Relaxed crystal structures

AgSbS2 (C2/c), relaxed in PBE:
{"group": "C2/c", "cell": {"a": 12.931, "b": 4.664, "c": 13.28, "beta": 98.65}, "sites": [["Ag", "4a", 0, 0, 0], ["Ag", "4e", 0, 0.5015, 0.25], ["Sb", "8f", 0.2454, 0.0255, 0.8734], ["S", "8f", 0.1082, 0.3076, 0.4146], ["S", "8f", 0.1444, 0.1521, 0.6981]]}

Ag2ZnSiS4 (Pc), relaxed in PBE:
{"group": "Pn", "cell": {"a": 7.957, "b": 6.633, "c": 6.473, "beta": 90.35}, "sites": [["Ag", "2a", 0.25, 0.3238, 0], ["Ag", "2a", 0.0018, 0.8502, -0.0117], ["Zn", "2a", 0.7439, 0.3146, -0.0125], ["Si", "2a", 0.4975, 0.8164, -0.0153], ["S", "2a", 0.2221, 0.3398, 0.3888], ["S", "2a", 0.7742, 0.3154, 0.3531], ["S", "2a", 0.0084, 0.8739, 0.3821], ["S", "2a", 0.4852, 0.8014, 0.3171]]}

KAgS (Cmcm), relaxed in PBE:
{"group": "Cmcm", "cell": {"a": 6.488, "b": 8.261, "c": 6.341}, "sites": [["Ag", "4a", 0, 0, 0], ["S", "4c", 0, 0.2143, 0.25], ["K", "4c", 0, 0.6335, 0.25]]}

KAgS (Pnma), relaxed in PBE:
{"group": "Pnma", "cell": {"a": 10.721, "b": 5.815, "c": 6.384}, "sites": [["Ag", "4a", 0, 0, 0], ["S", "4c", 0.9011, 0.25, 0.7559], ["K", "4c", 0.1505, 0.25, 0.475]]}

Li3AgS2 (Ibam), relaxed in PBE:
{"group": "Ibam", "cell": {"a": 5.876, "b": 11.631, "c": 6.133}, "sites": [["Ag", "4c", 0, 0, 0], ["Li", "4b", 0.5, 0, 0.25], ["Li", "8g", 0, 0.2342, 0.25], ["S", "8j", 0.2906, 0.1406, 0]]}

NaLi2AgS2 (Ibam), relaxed in PBE:
{"group": "Ibam", "cell": {"a": 5.945, "b": 12.141, "c": 6.409}, "sites": [["Ag", "4c", 0, 0, 0], ["Na", "4b", 0.5, 0, 0.25], ["Li", "8g", 0, 0.2377, 0.25], ["S", "8j", 0.2621, 0.1495, 0]]}

CsAgS (Cmcm), relaxed in PBE:
{"group": "Cmcm", "cell": {"a": 6.978, "b": 12.419, "c": 6.013}, "sites": [["Ag", "4a", 0, 0, 0], ["S", "4c", 0, 0.1478, 0.25], ["Cs", "4c", 0, 0.6983, 0.25]]}

AgYS2 (I41md), relaxed in PBE:
{"group": "I4_1md", "cell": {"a": 5.421, "c": 12.122}, "sites": [["Y", "4a", 0, 0, 0], ["Ag", "4a", 0, 0, 0.4563], ["S", "4a", 0, 0, 0.2299], ["S", "4a", 0, 0, 0.7753]]}

AgYS2 (R-3m), relaxed in PBE:
{"group": "R-3m", "cell": {"a": 4.096, "c": 22.548}, "sites": [["Ag", "3a", 0, 0, 0], ["Y", "3b", 0, 0, 0.5], ["S", "6c", 0, 0, 0.1044]]}

LiAgMgS2 (Pbcn), relaxed in PBE:
{"group": "Pbcn", "cell": {"a": 6.047, "b": 11.5, "c": 6.296}, "sites": [["Ag", "4a", 0, 0, 0], ["Mg", "4c", 0, 0.5073, 0.25], ["Li", "4c", 0, 0.2333, 0.25], ["S", "8d", 0.3025, 0.1311, -0.003]]}

Na2Li2Ag2S3 (Cmcm), relaxed in PBE:
{"group": "Cmcm", "cell": {"a": 18.813, "b": 6.014, "c": 6.625}, "sites": [["Ag", "8g", 0.0907, -0.0084, 0.25], ["S", "4c", 0, 0.2683, 0.25], ["S", "8g", 0.1872, 0.7339, 0.25], ["Na", "8e", 0.4073, 0, 0], ["Li", "8e", 0.2397, 0, 0]]}

NaLi3Ag2S3 (Ama2), relaxed in PBE:
{"group": "Ama2", "cell": {"a": 6.431, "b": 5.984, "c": 18.201}, "sites": [["Ag", "4b", 0.25, 0.0038, 0.094], ["Ag", "4b", 0.25, 0.988, 0.9205], ["S", "4b", 0.25, 0.2958, 0.0012], ["S", "4b", 0.25, 0.7393, 0.1946], ["S", "4b", 0.25, 0.7091, 0.829], ["Na", "4a", 0, 0, 0.6007], ["Li", "4a", 0, 0, 0.4158], ["Li", "4a", 0, 0, 0.2516], ["Li", "4a", 0, 0, 0.7732]]}

Ag2SrSiS4 (I-42m), relaxed in PBE:
{"group": "I-42m", "cell": {"a": 6.805, "c": 7.745}, "sites": [["Sr", "2a", 0, 0, 0], ["Si", "2b", 0, 0, 0.5], ["Ag", "4d", 0, 0.5, 0.25], ["S", "8i", 0.1837, 0.1837, 0.3431]]}
